Relaxed point defects in ScTi5N4 (C2/m)

Each is one defect in a periodic cell, named by the atoms that it adds and removes. Nearby atoms may have rearranged, and its site needn't be the most stable one. Unless it was free, the lattice is the bulk crystal's, which may come from another functional.

O in place of one N atom (N39OSc10Ti50), relaxed in r2SCAN:
100
Lattice="4.845 -7.6126 5.9338 3.2109 0 -11.8768 -6.4218 15.2252 23.7535" pbc="T T T"
Ti 2.447 0.001 -8.898
Ti 3.962 -1.519 -6.817
N 5.981 -4.567 -6.464
Sc 1.608 0.001 -5.934
Sc 1.61 3.049 -5.935
N 3.68 0.001 -5.393
N 1.25 1.525 -4.361
N 1.25 4.569 -4.361
Ti 3.317 -1.522 -4.034
Ti 4.748 -3.043 -1.905
N 6.816 -6.088 -1.578
Ti 2.351 -1.522 -0.901
Ti 2.351 1.525 -0.901
N 4.382 -4.566 -0.544
N 4.378 -1.52 -0.543
Sc 0.002 0.001 -0.001
Sc 0.003 3.047 -0.002
Sc -0.003 6.08 0.019
N 2.077 0.001 0.518
N 2.079 3.046 0.521
Ti 4.099 -3.043 0.875
Ti 4.097 0.001 0.878
N -0.347 1.525 1.577
N -0.347 4.573 1.574
N -0.345 7.614 1.567
Ti 1.723 -1.519 1.895
Ti 1.723 1.522 1.895
Ti 1.731 4.57 1.893
Ti 5.624 -4.57 2.961
Ti -0.771 3.052 2.975
Ti -0.775 6.094 2.98
Ti -0.775 9.134 2.98
Ti 3.118 -3.044 4.038
Ti 3.055 0.001 4.022
N 5.195 -6.088 4.357
N 5.195 -3.028 4.356
Ti 0.752 1.522 5.06
Ti 0.749 4.57 5.06
N 2.775 -1.521 5.411
N 2.775 1.524 5.411
Sc -1.603 6.094 5.938
Sc -1.603 9.134 5.938
N 0.471 3.05 6.481
N 0.471 6.094 6.479
Ti 2.499 -3.044 6.833
Ti 2.5 0.001 6.834
Ti 2.499 3.047 6.833
N -1.972 7.614 7.542
N -1.961 10.659 7.516
Ti 0.106 1.525 7.843
Ti 0.109 4.573 7.844
Ti 0.102 7.614 7.851
Ti 1.535 0.001 9.971
Ti 1.537 3.045 9.972
Ti 1.545 6.091 9.971
N 3.603 -3.042 10.299
N 3.603 0.001 10.299
Ti -0.858 4.571 10.975
Ti -0.828 7.614 10.981
Ti -0.858 10.657 10.975
N 1.167 1.523 11.334
N 1.171 4.569 11.333
Sc -3.214 9.148 11.896
Sc -3.208 12.181 11.875
N -1.135 6.095 12.39
N -1.135 9.133 12.389
Ti 0.888 3.046 12.752
Ti 0.889 6.089 12.753
N -3.557 10.655 13.451
N -3.558 13.703 13.453
Ti -1.478 7.614 13.772
Ti -1.48 10.658 13.769
Ti 2.409 -1.56 14.808
Ti 2.409 1.562 14.808
Ti 2.413 4.573 14.838
Ti -3.982 12.176 14.852
Ti -0.093 3.047 15.915
Ti -0.09 6.092 15.915
Ti -0.09 9.137 15.915
N 1.984 3.031 16.233
N 1.984 6.091 16.234
O 1.983 0.001 16.258
Ti -2.462 7.614 16.94
Ti -2.462 10.658 16.937
N -0.44 4.57 17.289
N -0.441 7.614 17.291
Sc -4.812 12.179 17.819
N -2.74 9.134 18.356
N -2.74 12.178 18.358
Ti -0.711 6.091 18.715
Ti -0.711 9.137 18.715
N -5.172 13.703 19.393
Ti -3.102 10.655 19.721
Ti -1.666 9.137 21.847
N 0.392 3.045 22.176
N 0.394 6.091 22.176
N -2.035 7.614 23.215
N -4.342 12.182 24.274
Ti -2.322 9.138 24.63
Ti -0.796 7.614 26.713

One interstitial H atom (HN16Sc4Ti20), relaxed in r2SCAN with the lattice free:
41
Lattice="-4.8613 -1.5216 -5.9329 6.4623 -4.5629 0.0031 -6.4638 -7.6071 -0.0025" pbc="T T T"
N -2.772 -10.651 -5.415
N -9.238 -9.129 -5.416
N -2.771 -7.608 -5.42
N -2.771 -4.564 -5.412
Ti -0.742 -7.607 -5.06
Ti -7.207 -6.085 -5.057
Ti -0.745 -4.566 -5.056
Ti -7.207 -9.129 -5.046
N -5.198 -9.129 -4.373
N -5.199 -6.086 -4.37
N 1.249 -4.562 -4.374
N -5.216 -3.046 -4.376
Ti -3.128 -9.129 -4.051
Ti -3.127 -6.087 -4.051
Ti -3.148 -12.175 -4.043
Ti -3.147 -3.04 -4.041
Ti -5.641 -10.647 -2.978
Ti -5.635 -7.606 -2.978
Ti 0.781 -6.086 -2.984
Ti -5.659 -4.569 -2.981
H 2.783 -6.088 -2.489
Ti -1.708 -10.649 -1.912
Ti -1.717 -7.605 -1.908
Ti -1.703 -4.564 -1.909
Ti -1.677 -1.523 -1.914
N -6.092 -9.129 -1.584
N 0.353 -7.61 -1.586
N -6.099 -6.086 -1.588
N 0.358 -4.562 -1.584
Ti -4.098 -9.128 -0.893
Ti 2.365 -7.61 -0.906
Ti -4.098 -6.086 -0.896
Ti 2.365 -4.563 -0.904
N -2.071 -9.128 -0.538
N -2.071 -6.086 -0.537
N 4.396 -4.564 -0.542
N -2.064 -3.043 -0.541
Sc 0.009 -9.126 -0.012
Sc -6.454 -7.606 -0.019
Sc 0.008 -6.087 -0.01
Sc 0.014 -3.046 -0.01
